Relaxed structures from a DFT study of an O vacancy near the interface of amorphous HfO2 on monolayer WSe2

They can include metastable forms and reference structures, such as a clean host or a free molecule. Learned potentials proposed many of the starting structures, and made any amorphous part.

A periodic cell (H8Hf50O103Se32W16, charge +1, net moment 1 μB), relaxed in HSE06+D3(BJ):
209
Lattice="13.1978 0 0 0 11.4296 0 0 0 20.1295" pbc="T T T"
Se 6.903 3.527 1.544
Se 8.565 6.414 1.54
Se 1.947 0.667 1.639
Se 5.238 0.704 1.619
Se 8.59 0.676 1.559
Se 11.889 0.677 1.604
Se 0.321 3.527 1.601
Se 3.579 3.508 1.629
Se 10.254 3.52 1.558
Se 1.947 6.401 1.623
Se 5.201 6.387 1.586
Se 11.888 6.393 1.569
Se 0.322 9.253 1.611
Se 3.566 9.287 1.635
Se 6.92 9.281 1.585
Se 10.243 9.266 1.582
W 5.269 2.61 3.249
W 8.58 2.59 3.192
W 6.912 5.443 3.179
W 10.223 5.439 3.192
W 5.249 8.32 3.213
W 8.575 8.315 3.205
W 11.865 8.287 3.241
W 6.934 11.183 3.224
W 10.224 11.165 3.239
W 1.946 2.57 3.285
W 11.865 2.58 3.251
W 0.297 5.435 3.252
W 3.583 5.425 3.255
W 1.956 8.302 3.28
W 0.309 11.145 3.286
W 3.606 11.165 3.291
Se 6.961 3.564 4.837
Se 5.271 6.401 4.828
Se 8.562 6.391 4.825
Se 1.955 0.669 4.946
Se 5.306 0.71 4.908
Se 8.576 0.706 4.876
Se 11.85 0.684 4.919
Se 0.289 3.543 4.919
Se 3.603 3.53 4.915
Se 10.198 3.553 4.866
Se 1.936 6.382 4.908
Se 11.834 6.383 4.893
Se 0.294 9.232 4.928
Se 3.628 9.243 4.921
Se 6.92 9.261 4.859
Se 10.208 9.25 4.885
H 5.875 6.665 7.053
H 2.89 5.69 7.156
O 5.493 3.423 7.27
H 8.535 7.043 7.334
H 0.428 0.339 7.522
O 1.004 2.068 7.748
O 3.593 6.08 7.684
O 0.201 10.838 7.674
O 11.006 2.524 7.794
O 6.192 6.312 7.892
O 8.456 7.722 8.013
Hf 6.009 1.724 8.104
O 2.878 9.367 8.185
O 4.084 0.949 8.276
O 8.014 1.347 8.462
O 13.132 5.021 8.476
O 1.095 7.654 8.528
Hf 12.738 3.14 8.583
Hf 5.052 4.708 8.72
O 11.986 8.617 8.909
O 10.725 6.371 9.049
O 6.086 11.136 8.952
Hf 2.451 1.883 9.066
O 3.231 3.788 9.121
Hf 3.043 7.507 9.095
Hf 0.711 9.63 9.073
Hf 9.968 2.023 9.32
Hf 10.063 8.233 9.333
O 5.06 8.509 9.329
Hf 4.133 10.465 9.278
Hf 12.794 6.669 9.548
Hf 6.882 7.484 9.49
O 8.816 3.735 9.627
O 5.871 2.909 9.708
O 9.913 11.228 9.698
O 2.169 11.384 9.792
O 8.175 9.189 9.882
Hf 7.855 11.22 9.894
O 11.851 1.327 10.168
O 0.904 2.919 10.197
O 6.53 5.5 10.194
O 4.114 6.029 10.219
O 11.34 3.617 10.316
Hf 9.973 5.17 10.614
O 1.681 6.22 10.583
O 2.313 9.012 10.61
O 8.868 7.027 10.759
O 13.111 10.552 10.883
Hf 7.353 3.301 11.036
Hf 2.427 4.346 10.978
O 8.407 1.433 11.098
O 3.244 2.124 11.106
O 13.177 8.001 11.185
O 10.55 8.992 11.24
O 4.359 10.742 11.342
Hf 11.235 11.121 11.265
O 11.629 6.048 11.399
O 6.44 7.843 11.594
Hf 12.692 2.634 11.748
O 7.123 10.479 11.72
Hf 1.743 10.938 11.804
Hf 5.276 6.07 11.899
O 8.874 4.343 12.137
Hf 1.779 7.699 12.112
Hf 8.515 8.752 12.102
O 6.332 1.892 12.322
O 0.917 4.203 12.346
Hf 4.433 1.264 12.4
O 3.798 4.692 12.393
O 6.357 4.432 12.531
O 3.874 7.798 12.503
O 0.796 1.195 12.607
O 11.274 1.262 12.612
Hf 11.768 7.634 12.646
Hf 5.346 9.358 12.624
O 9.393 10.63 12.943
Hf 7.671 0.503 13.162
O 1.425 9.446 13.152
O 2.989 0.14 13.313
O 11.796 3.694 13.28
O 0.495 7.002 13.539
O 9.82 8.049 13.56
O 5.627 11.272 13.632
O 7.22 8.898 13.746
O 12.019 9.456 13.721
O 8.606 2.236 13.804
Hf 7.852 4.212 13.943
O 3.728 2.454 13.975
Hf 0.044 4.999 14.065
O 11.482 6.169 14.144
O 5.313 6.312 14.084
Hf 10.583 2.363 14.184
O 8.035 6.203 14.199
Hf 1.91 1.501 14.386
Hf 4.305 4.352 14.412
O 2.756 5.609 14.594
O 0.678 3.052 14.723
O 4.899 8.997 14.656
Hf 10.352 9.939 14.782
O 10.528 0.568 15.115
O 6.243 3.868 15.113
O 9.588 4.215 15.138
Hf 0.443 9.38 15.077
O 7.631 0.051 15.18
Hf 9.837 6.459 15.197
Hf 3.587 7.312 15.226
Hf 6.711 7.52 15.151
O 1.24 11.267 15.41
Hf 5.621 10.76 15.591
O 2.262 8.716 15.765
O 11.488 2.638 16.112
O 13.152 5.043 16.109
O 10.187 8.295 16.053
O 11.994 10.179 16.141
O 5.245 7.088 16.443
O 2.236 2.117 16.452
O 0.03 7.846 16.547
O 4.19 3.997 16.558
O 8.03 6.787 16.582
O 6.024 1.188 16.743
O 6.644 9.399 16.688
Hf 0.284 3.114 16.758
O 3.997 11.132 16.822
O 8.069 2.895 16.949
Hf 11.39 0.549 17.047
Hf 8.201 0.794 17.049
O 10.541 5.666 16.982
O 2.981 6.597 17.038
O 9.54 10.665 16.977
Hf 6.116 3.393 17.105
Hf 9.998 3.699 17.173
Hf 1.917 0.155 17.378
O 0.052 1.149 17.548
Hf 12.502 6.326 17.643
Hf 1.786 8.058 17.805
O 9.929 1.658 17.904
Hf 10.459 9.011 17.94
Hf 3.115 3.163 18.104
O 6.366 5.129 18.142
Hf 4.651 6.439 18.236
O 1.28 3.752 18.322
O 1.356 9.966 18.262
Hf 4.983 0.564 18.474
Hf 7.964 6.436 18.477
O 7.245 0.045 18.64
O 5.119 2.624 18.703
O 11.348 7.524 18.731
Hf 6.88 9.452 18.673
O 3.026 1.172 18.781
O 0.831 6.683 18.815
O 8.7 8.418 18.767
O 11.5 10.632 18.752
O 9.047 4.669 18.878
O 6.311 7.496 18.995
O 3.595 8.069 18.965
H 12.408 10.474 19.043
O 3.465 4.998 19.162
H 2.556 5.346 19.237
H 4.075 8.905 19.204
O 5.1 10.14 19.219
H 8.692 4.069 19.544

A periodic cell (H8Hf50O103Se32W16), relaxed in HSE06+D3(BJ):
209
Lattice="13.1978 0 0 0 11.4296 0 0 0 20.1295" pbc="T T T"
Se 8.589 0.689 1.548
Se 6.9 3.538 1.536
Se 10.248 3.537 1.534
Se 8.566 6.417 1.536
Se 1.955 0.679 1.632
Se 5.244 0.717 1.618
Se 11.891 0.69 1.589
Se 0.325 3.54 1.593
Se 3.587 3.522 1.628
Se 1.954 6.412 1.618
Se 5.204 6.397 1.589
Se 11.892 6.403 1.561
Se 0.328 9.264 1.602
Se 3.573 9.298 1.633
Se 6.922 9.289 1.583
Se 10.244 9.274 1.572
W 8.582 2.605 3.178
W 11.862 2.595 3.236
W 0.301 5.448 3.246
W 6.915 5.449 3.178
W 10.226 5.446 3.182
W 5.254 8.331 3.214
W 8.578 8.322 3.2
W 11.869 8.299 3.231
W 6.939 11.192 3.22
W 10.227 11.176 3.226
W 1.949 2.581 3.279
W 5.275 2.623 3.251
W 3.586 5.437 3.256
W 1.96 8.313 3.276
W 0.312 11.158 3.275
W 3.61 11.177 3.288
Se 6.969 3.572 4.837
Se 5.277 6.411 4.829
Se 8.569 6.399 4.819
Se 1.955 0.68 4.939
Se 5.311 0.719 4.907
Se 8.583 0.721 4.864
Se 11.851 0.698 4.904
Se 3.604 3.54 4.914
Se 0.288 3.553 4.908
Se 10.2 3.563 4.856
Se 1.936 6.395 4.906
Se 11.837 6.395 4.883
Se 0.296 9.246 4.919
Se 3.631 9.255 4.919
Se 6.928 9.271 4.856
Se 10.213 9.263 4.874
H 5.875 6.644 7.06
H 2.893 5.675 7.151
O 5.487 3.422 7.28
H 8.523 7.045 7.336
H 0.418 0.327 7.538
O 3.592 6.069 7.68
O 0.184 10.83 7.696
O 0.997 2.069 7.759
O 11.009 2.5 7.814
O 6.195 6.296 7.901
O 8.442 7.726 8.012
Hf 6.007 1.723 8.115
O 2.878 9.371 8.176
O 4.076 0.951 8.281
O 8.012 1.338 8.464
O 13.123 5.017 8.469
O 1.092 7.65 8.531
Hf 12.73 3.139 8.601
Hf 5.049 4.704 8.739
O 11.977 8.607 8.904
O 10.709 6.369 9.033
O 6.078 11.144 8.964
Hf 2.444 1.881 9.076
O 3.223 3.792 9.143
Hf 3.049 7.513 9.08
Hf 0.697 9.62 9.097
Hf 9.959 2.011 9.343
Hf 10.051 8.233 9.333
O 5.069 8.525 9.306
Hf 4.127 10.465 9.283
Hf 12.78 6.666 9.54
Hf 6.87 7.481 9.496
O 8.812 3.73 9.63
O 5.869 2.906 9.716
O 9.906 11.212 9.722
O 2.159 11.383 9.797
O 8.162 9.186 9.882
Hf 7.851 11.216 9.906
O 11.813 1.321 10.227
O 0.886 2.901 10.213
O 6.541 5.48 10.21
O 4.152 6.083 10.203
O 11.335 3.618 10.322
Hf 9.965 5.169 10.609
O 1.693 6.204 10.585
O 2.324 9.008 10.597
O 8.864 7.028 10.756
O 13.098 10.553 10.9
Hf 2.4 4.327 10.999
O 8.418 1.438 11.095
O 3.235 2.114 11.111
Hf 7.349 3.305 11.054
O 13.19 8.003 11.163
O 10.548 8.98 11.235
O 4.358 10.738 11.346
Hf 11.213 11.11 11.319
O 11.632 6.058 11.37
O 6.436 7.845 11.591
O 7.127 10.479 11.73
Hf 12.664 2.615 11.782
Hf 1.735 10.95 11.811
Hf 5.279 6.068 11.908
O 8.857 4.37 12.132
Hf 1.791 7.694 12.102
Hf 8.512 8.745 12.11
O 6.332 1.872 12.305
Hf 4.431 1.258 12.405
O 0.905 4.185 12.362
O 3.788 4.704 12.379
O 3.874 7.801 12.507
O 0.797 1.194 12.613
O 6.332 4.412 12.55
Hf 11.775 7.639 12.633
Hf 5.348 9.358 12.637
O 11.285 1.246 12.688
O 9.406 10.637 12.925
O 1.429 9.444 13.14
Hf 7.68 0.507 13.173
O 2.986 0.144 13.317
O 11.77 3.699 13.287
O 0.505 6.995 13.521
O 9.829 8.062 13.556
O 5.627 11.276 13.638
O 7.217 8.896 13.748
O 12.02 9.466 13.683
O 8.592 2.252 13.781
O 3.73 2.461 13.968
Hf 7.86 4.229 13.961
Hf 0.036 4.997 14.069
O 11.487 6.174 14.107
O 5.318 6.321 14.08
O 8.032 6.224 14.178
Hf 10.564 2.393 14.252
Hf 1.909 1.513 14.4
Hf 4.326 4.353 14.414
O 2.776 5.604 14.592
O 0.645 3.033 14.733
O 4.892 9.003 14.657
Hf 10.367 9.963 14.788
O 6.257 3.893 15.128
Hf 0.447 9.392 15.059
O 7.638 0.026 15.181
O 10.391 0.593 15.174
O 9.564 4.221 15.154
Hf 9.845 6.475 15.183
Hf 3.59 7.311 15.224
Hf 6.726 7.52 15.175
O 1.267 11.267 15.411
Hf 5.629 10.756 15.596
O 2.254 8.713 15.754
O 12.023 10.265 16.048
O 11.497 2.615 16.127
O 0.042 5.06 16.097
O 10.198 8.325 16.05
O 5.241 7.08 16.44
O 2.225 2.118 16.451
O 4.198 3.962 16.537
O 0.005 7.871 16.55
O 8.057 6.777 16.581
O 6.029 1.181 16.731
O 6.645 9.371 16.677
Hf 0.259 3.126 16.782
O 10.661 5.681 16.841
O 4.002 11.123 16.823
O 8.076 2.865 16.909
Hf 8.225 0.793 17.046
O 2.973 6.608 17.035
O 9.557 10.655 17.039
Hf 11.377 0.558 17.07
Hf 6.139 3.39 17.116
Hf 9.965 3.764 17.301
Hf 1.909 0.163 17.384
O 0.051 1.15 17.573
Hf 12.506 6.305 17.627
Hf 1.771 8.065 17.797
O 9.939 1.671 17.948
Hf 10.422 8.97 17.973
Hf 3.128 3.155 18.092
H 11.913 4.023 18.145
O 6.316 5.133 18.132
Hf 4.641 6.461 18.245
O 1.301 3.738 18.338
O 1.332 9.974 18.263
Hf 4.999 0.557 18.464
Hf 7.959 6.36 18.492
O 7.237 0.027 18.62
O 5.13 2.614 18.704
O 9.046 4.76 18.743
O 11.332 7.474 18.729
Hf 6.869 9.418 18.669
O 11.561 10.563 18.717
O 3.035 1.169 18.777
O 0.836 6.69 18.815
O 8.683 8.399 18.806
H 12.487 10.38 18.936
O 6.264 7.504 19.026
O 3.566 8.093 18.965
O 3.469 4.996 19.153
H 2.554 5.332 19.215
H 4.058 8.924 19.201
O 5.098 10.142 19.23

A periodic cell (H16Hf100O207Se64W32, charge +2), relaxed in HSE06+D3(BJ):
419
Lattice="13.1978 11.4296 0 -13.1978 11.4296 0 0 0 20.1295" pbc="T T T"
Se -4.585 6.414 1.538
Se 8.613 12.108 1.546
Se -6.275 14.95 1.549
Se 6.937 14.957 1.532
Se -4.622 17.832 1.536
Se -1.29 17.819 1.55
Se -2.911 3.526 1.557
Se 0.348 3.53 1.608
Se 3.604 3.504 1.638
Se -1.277 6.385 1.591
Se 1.973 6.395 1.637
Se 5.219 6.38 1.6
Se 0.35 9.243 1.617
Se -9.597 9.293 1.607
Se -6.23 9.275 1.567
Se -2.923 9.259 1.581
Se 3.591 9.278 1.643
Se 6.93 9.278 1.582
Se 10.263 9.266 1.566
Se -11.224 12.101 1.631
Se -7.929 12.127 1.613
Se -4.58 12.099 1.557
Se -1.284 12.097 1.6
Se 1.975 12.086 1.629
Se 5.264 12.13 1.608
Se 11.914 12.114 1.591
Se -2.923 14.943 1.555
Se 0.345 14.949 1.584
Se 3.608 14.934 1.6
Se 1.973 17.832 1.588
Se 5.247 17.822 1.552
Se 0.346 20.688 1.588
W -6.252 5.446 3.162
W -2.948 5.435 3.203
W -7.916 8.321 3.187
W -4.591 8.31 3.207
W 5.274 8.316 3.222
W 8.595 8.312 3.192
W -6.235 11.173 3.218
W -2.947 11.159 3.238
W 6.958 11.183 3.216
W 10.248 11.164 3.222
W -4.595 14.013 3.191
W -1.305 14.006 3.241
W 5.295 14.041 3.23
W 8.608 14.018 3.182
W -6.264 16.865 3.187
W -2.95 16.867 3.181
W 0.324 16.865 3.225
W 3.614 16.857 3.216
W -1.306 19.715 3.218
W 1.984 19.732 3.249
W -1.308 2.578 3.251
W 1.969 2.564 3.288
W 0.325 5.429 3.27
W 3.607 5.418 3.269
W -1.306 8.286 3.251
W 1.983 8.298 3.291
W -12.866 11.144 3.271
W 0.337 11.143 3.283
W -9.567 11.16 3.278
W 3.633 11.165 3.286
W -7.905 14.03 3.253
W 1.975 13.998 3.263
Se -4.615 6.387 4.826
Se 5.298 6.396 4.84
Se -6.211 14.983 4.845
Se 6.985 14.995 4.822
Se -4.606 17.822 4.819
Se 5.294 17.83 4.798
Se -2.977 3.544 4.869
Se 0.313 3.532 4.927
Se 3.625 3.517 4.921
Se -1.338 6.381 4.906
Se 1.963 6.38 4.922
Se -9.542 9.233 4.897
Se -2.963 9.25 4.891
Se 0.322 9.236 4.933
Se 3.657 9.249 4.928
Se 10.237 9.247 4.864
Se -6.255 9.252 4.85
Se 6.952 9.263 4.855
Se -11.22 12.086 4.939
Se -7.868 12.126 4.904
Se -4.596 12.129 4.874
Se -1.319 12.115 4.914
Se 1.983 12.107 4.937
Se 5.333 12.147 4.898
Se 8.604 12.134 4.865
Se 11.874 12.104 4.908
Se -2.969 14.982 4.857
Se 0.323 14.977 4.898
Se 3.63 14.97 4.886
Se -1.331 17.812 4.872
Se 1.968 17.812 4.872
Se 0.325 20.655 4.905
H -7.368 6.675 7.022
H 5.864 6.637 7.065
H 2.85 17.131 7.142
H 2.859 5.707 7.157
H -4.698 7.052 7.294
O -7.752 14.873 7.281
O 5.482 14.855 7.258
H -4.685 18.455 7.372
H 0.393 0.36 7.521
H 0.385 11.785 7.525
O 3.559 6.082 7.7
O 0.164 10.854 7.678
O 3.551 17.523 7.671
O 0.152 22.297 7.689
O 0.981 2.106 7.762
O -2.193 2.491 7.818
O 0.967 13.518 7.758
O -2.203 13.957 7.83
O -7.053 6.329 7.865
O 6.174 6.291 7.91
O -4.777 7.729 7.976
O 8.42 7.71 8.043
Hf -7.224 13.164 8.089
Hf 6.001 13.158 8.101
O -10.347 9.385 8.16
O 2.829 9.39 8.198
O -9.157 12.401 8.272
O 4.066 12.394 8.271
O -5.216 12.796 8.449
O -0.084 5.041 8.477
O 8.008 12.759 8.475
O -0.091 16.484 8.489
O 1.046 19.123 8.53
Hf -0.488 3.17 8.603
O 1.07 7.652 8.552
Hf -0.48 14.606 8.604
Hf 5.01 4.713 8.748
Hf 5.023 16.145 8.697
O -1.239 8.612 8.888
O -7.156 11.145 8.927
O 6.072 11.156 8.949
O -1.256 20.084 8.943
O -2.505 6.375 9.021
Hf 3.03 7.532 9.095
Hf 0.679 9.635 9.065
Hf -10.775 13.338 9.073
Hf 2.423 13.318 9.065
O 3.198 15.222 9.097
O -2.501 17.834 9.074
Hf 3.003 18.958 9.077
Hf 0.662 21.095 9.095
O 3.186 3.825 9.195
Hf -3.171 8.239 9.294
O -8.184 8.518 9.333
O 5.053 8.562 9.273
Hf -9.112 10.48 9.265
Hf 4.124 10.484 9.265
Hf 9.941 13.422 9.332
Hf -3.253 13.465 9.352
Hf -3.179 19.694 9.364
Hf -0.451 6.683 9.545
Hf -6.351 7.495 9.459
Hf 6.829 7.478 9.502
O 8.791 15.142 9.611
O -4.397 15.181 9.638
Hf -0.436 18.134 9.564
O -3.315 11.246 9.717
O 9.887 11.152 9.73
O -7.374 14.32 9.711
O 5.857 14.35 9.696
O -5.058 9.206 9.837
O -11.078 11.409 9.779
O 2.142 11.392 9.799
O 8.116 9.17 9.9
Hf -5.376 11.238 9.861
Hf 7.834 11.2 9.912
O 0.836 2.9 10.233
O 4.199 6.179 10.184
O 0.876 14.351 10.211
O -6.67 16.868 10.218
O 6.487 16.956 10.162
O 4.058 17.438 10.206
O -1.458 1.314 10.277
O -1.88 3.632 10.314
O -1.413 12.771 10.261
O -1.869 15.071 10.342
Hf -3.269 5.171 10.585
O 1.705 6.206 10.623
O 2.265 9.02 10.637
Hf -3.247 16.622 10.624
O 1.642 17.684 10.573
O 2.284 20.473 10.582
O -4.381 7.033 10.705
O -4.369 18.458 10.796
O -0.146 10.546 10.874
O -0.117 22.016 10.92
Hf 2.326 4.306 11.048
Hf 7.342 14.693 11.033
Hf -5.896 14.789 11.021
Hf 2.403 15.805 10.951
O 8.426 12.842 11.106
O -4.836 12.885 11.085
O -10.025 13.537 11.131
O 3.232 13.567 11.088
O -0.058 7.982 11.188
O -2.69 8.992 11.2
O -0.064 19.457 11.202
O 4.387 10.732 11.316
O -8.897 10.777 11.339
Hf -2.023 11.117 11.316
O -2.694 20.388 11.292
O -1.632 6.063 11.387
Hf 11.184 11.087 11.351
O -1.602 17.488 11.435
O -6.789 7.849 11.568
O 6.39 7.848 11.595
O -6.11 10.509 11.676
Hf -0.591 2.622 11.797
O 7.125 10.456 11.752
Hf 1.674 10.92 11.786
Hf -11.473 11.027 11.808
Hf -0.528 14.082 11.783
Hf 5.243 6.089 11.914
Hf 5.247 17.487 11.869
Hf -4.723 8.754 12.048
O -4.349 4.337 12.11
Hf 1.729 7.691 12.13
Hf 8.478 8.731 12.145
O -4.357 15.808 12.143
Hf 1.757 19.173 12.086
O 6.315 13.267 12.269
O -6.894 13.377 12.333
O 0.89 15.669 12.329
O 0.843 4.197 12.406
O 3.763 4.716 12.375
Hf -8.793 12.722 12.421
Hf 4.417 12.667 12.352
O 3.768 16.113 12.375
O 3.821 7.813 12.534
O 6.331 15.833 12.495
O 3.847 19.231 12.459
Hf -1.494 7.641 12.643
Hf -7.884 9.38 12.575
O 0.78 12.623 12.608
O -6.875 15.893 12.56
O 0.76 1.242 12.653
Hf 5.297 9.349 12.651
O 11.26 12.644 12.733
O -1.925 12.693 12.717
Hf -1.452 19.067 12.684
O -3.802 10.684 12.883
O 9.378 10.609 12.977
Hf -5.548 11.97 13.106
O 1.427 20.93 13.126
O 1.338 9.455 13.163
Hf 7.655 11.913 13.178
O -1.465 3.683 13.323
O 2.974 11.526 13.266
O -10.238 11.631 13.341
O -1.385 15.145 13.346
O -3.446 8.056 13.493
O 0.502 18.462 13.54
O 0.427 7.024 13.571
O -7.579 11.304 13.606
O 5.6 11.261 13.642
O -6.007 8.953 13.682
O -1.281 9.506 13.683
O -3.407 19.478 13.651
O -1.205 20.903 13.691
O 7.147 8.854 13.773
O -4.591 13.696 13.777
O 8.541 13.674 13.79
O 3.73 13.847 13.945
Hf -5.366 15.659 13.937
Hf 7.837 15.653 13.921
O -9.497 13.934 13.977
O 5.25 17.714 14.048
Hf -0.043 5.016 14.126
O -5.212 6.218 14.085
O -1.79 6.183 14.136
O 5.291 6.338 14.093
Hf 0.1 16.458 14.081
Hf -2.687 2.361 14.246
Hf -2.634 13.83 14.223
O -1.69 17.619 14.223
O -5.164 17.636 14.274
Hf 4.307 4.38 14.417
Hf 1.933 12.88 14.358
Hf -11.319 13.011 14.436
Hf 4.271 15.756 14.388
O 2.746 5.617 14.602
O -8.325 8.998 14.593
O 2.69 17 14.584
O 4.808 9.005 14.692
O 0.742 14.48 14.68
O 0.634 3.12 14.844
Hf -2.944 10.036 14.768
Hf 10.347 9.95 14.844
Hf -6.54 7.549 15.045
Hf 0.47 20.894 15.016
Hf 0.337 9.406 15.05
O -5.495 11.413 15.115
O -6.964 15.311 15.112
O 6.22 15.294 15.07
O -3.625 4.242 15.15
Hf -3.46 6.495 15.155
Hf 6.682 7.503 15.215
O 7.609 11.397 15.178
O 10.251 12.024 15.239
O -3.63 15.651 15.159
Hf 3.556 18.717 15.194
Hf 3.521 7.314 15.253
O -2.851 12.124 15.282
Hf -3.349 17.894 15.261
O 1.245 11.232 15.41
O -11.913 11.304 15.419
Hf -7.583 10.75 15.556
Hf 5.612 10.733 15.595
O 2.28 20.159 15.738
O 2.032 8.579 15.771
O -3.037 8.36 15.927
O -1.26 10.313 16.046
O -1.161 21.783 15.987
O -1.746 2.573 16.105
O -0.001 16.448 16.148
O -0.108 5.172 16.155
O -2.917 19.704 16.156
O -1.672 14.144 16.268
O -5.244 6.891 16.421
O -7.965 7.146 16.384
O 2.265 13.511 16.424
O 2.256 2.115 16.479
O 5.18 7.036 16.456
O 4.184 15.396 16.526
O 0.046 19.413 16.491
O 4.193 3.986 16.556
O -6.521 9.418 16.615
O 6.613 9.322 16.686
O -7.143 12.578 16.677
O 6.019 12.594 16.711
Hf 0.389 14.493 16.683
O -5.146 18.195 16.664
O -0.353 8.004 16.838
O -9.182 11.092 16.818
O 3.986 11.106 16.823
Hf 0.182 3.208 16.897
O -5.145 14.289 16.854
O 8.08 14.274 16.896
Hf -4.945 12.179 16.97
Hf 8.232 12.203 16.997
O -2.551 16.983 17.023
O 3.02 18.026 17.019
O -3.045 5.821 17.094
O 2.888 6.601 17.068
O -3.585 10.638 17.125
O 9.545 10.591 17.051
Hf 11.379 11.976 17.088
Hf -7.101 14.803 17.095
Hf 6.149 14.82 17.057
Hf -1.818 12.001 17.152
Hf -3.318 15.096 17.156
Hf -3.16 3.696 17.263
Hf -11.287 11.614 17.393
Hf 1.946 11.555 17.384
O 0.081 12.581 17.549
Hf -0.658 17.916 17.51
O 0.043 1.175 17.577
Hf 1.59 7.996 17.817
Hf -2.398 8.906 17.784
Hf 1.884 19.536 17.782
Hf -0.879 6.091 17.913
O 9.915 13.065 17.963
O -3.277 13.151 17.98
O 6.45 16.572 18.003
Hf 3.14 3.105 18.104
Hf 10.354 8.972 18.084
Hf 3.153 14.612 18.106
O -1.357 4.077 18.164
O -6.886 16.536 18.157
Hf 4.777 17.893 18.185
Hf -5.009 6.446 18.297
Hf 4.551 6.444 18.259
O 1.348 9.952 18.28
O 1.279 15.151 18.294
O 1.369 21.409 18.275
O 1.341 3.731 18.388
Hf -8.157 11.92 18.442
Hf 5.005 12.006 18.456
O -4.337 8.397 18.581
Hf -6.136 9.424 18.573
O 7.231 11.44 18.587
O -5.906 11.481 18.574
Hf -5.338 17.829 18.554
Hf 6.813 9.438 18.685
O 11.568 10.547 18.717
O -1.499 10.561 18.717
O -8.039 13.994 18.679
O 5.147 14.065 18.676
O 0.849 18.158 18.716
O -1.848 18.92 18.744
O -10.124 12.554 18.792
O 3.043 12.615 18.765
O -4.224 4.576 18.928
O 0.749 6.585 18.872
O -1.969 7.402 18.919
O -6.723 7.484 18.897
O 8.613 8.372 18.884
H -0.56 10.442 18.937
O -4.196 16.052 18.876
O 3.692 19.525 18.914
O 6.213 7.486 19.01
O 3.46 8.058 18.97
H -0.711 21.786 18.956
H -8.984 8.923 19.144
O 3.541 16.452 19.115
O 3.479 4.95 19.184
H 3.918 8.889 19.226
O -7.957 10.085 19.185
O 5.059 10.152 19.217
H 2.648 16.833 19.199
H 2.551 5.237 19.277
H 8.442 15.448 19.505
H -4.53 15.448 19.55
